Relaxed structures: Al0.4375Ga0.5625P0.6875Sb0.3125/GaAs0.9375P0.0625 on GaAs(001)

Each layer is strained to the substrate's lattice, and an alloy is one quasirandom cell.

A superlattice of the two layers (Al11As23Ga37P16Sb9), relaxed in r2SCAN:
96
Lattice="7.9917 0 0 0 7.9917 0 0 0 33.8653" pbc="T T T"
Ga 0.005 4.04 0.527
Ga 3.984 3.977 0.601
Al 0.142 7.959 0.679
Ga 3.847 7.982 0.753
Sb 1.965 4.031 2.172
Sb 6.021 4.044 2.161
P 1.958 7.942 2.203
Sb 6.012 7.943 2.174
Ga 1.878 1.874 3.576
Al 6.169 2.001 3.707
Al 1.989 6.118 3.755
Al 5.988 5.997 3.884
P 0.056 1.969 5.082
Sb 3.981 1.981 5.084
P 0.023 6.007 5.137
P 3.965 6.018 5.149
Al 0.011 0.018 6.441
Ga 0.033 3.961 6.418
Ga 3.974 4.104 6.549
Al 3.997 7.874 6.597
P 1.958 0.006 7.803
P 6.046 0.011 7.798
P 1.962 3.995 7.808
P 6.038 3.988 7.802
Ga 1.988 2.001 9.139
Ga 1.87 5.993 9.064
Al 6.153 6.012 9.072
Ga 6.002 1.979 9.17
P 0.02 1.99 10.491
P 3.968 1.954 10.493
P 0.027 6.028 10.483
Sb 3.986 6.003 10.526
Ga 0.007 4.025 11.731
Al 0.12 7.987 11.844
Ga 3.99 3.82 11.898
Ga 3.845 0.135 12.021
P 1.921 0.002 13.405
Sb 1.942 4.001 13.416
Sb 6.05 4.006 13.414
Sb 6.028 7.991 13.404
Ga 1.82 1.867 14.847
Al 1.986 6.145 14.931
Al 6.206 1.994 15.003
Al 5.976 6.012 15.076
Sb 3.964 1.984 16.302
P 0.023 6.027 16.317
P 3.949 6.036 16.332
P 0.06 1.969 16.409
Ga 0.039 4.025 17.656
Ga 3.945 4.13 17.738
Ga 0.008 7.967 17.712
Ga 3.988 7.882 17.797
As 1.971 4.033 19.149
As 6.008 4.026 19.067
As 6.015 7.965 19.138
As 1.976 7.962 19.159
Ga 1.991 2.001 20.516
Ga 5.995 2.014 20.488
Ga 6.021 5.978 20.539
Ga 1.967 5.996 20.579
As 3.999 2.004 21.904
As 7.982 2.005 21.927
As 4.002 5.989 21.922
As 7.98 5.99 21.976
Ga 3.998 0.004 23.316
Ga 7.985 0.004 23.348
Ga 3.996 3.992 23.322
Ga 7.988 3.993 23.355
As 2.008 3.999 24.736
As 5.98 4 24.737
As 2.008 7.988 24.736
As 5.98 7.988 24.737
Ga 2.001 2.001 26.126
Ga 5.989 1.999 26.12
Ga 2.044 5.989 26.158
Ga 5.945 5.992 26.153
As 4 2.003 27.515
As 7.985 2.003 27.521
P 4 5.988 27.515
As 7.985 5.986 27.514
Ga 4.01 4.037 28.881
Ga 7.974 3.998 28.933
Ga 3.996 7.95 28.856
Ga 7.99 7.986 28.905
As 2.014 3.997 30.28
As 2.014 7.987 30.269
As 5.977 7.984 30.28
As 5.974 3.998 30.353
Ga 2.006 1.995 31.671
Ga 5.98 1.955 31.73
Ga 2.023 5.994 31.664
Ga 5.97 6.031 31.728
As 0.032 6.041 33.044
As 3.961 1.948 33.129
As 0.026 1.967 33.104
As 3.962 6.018 33.133
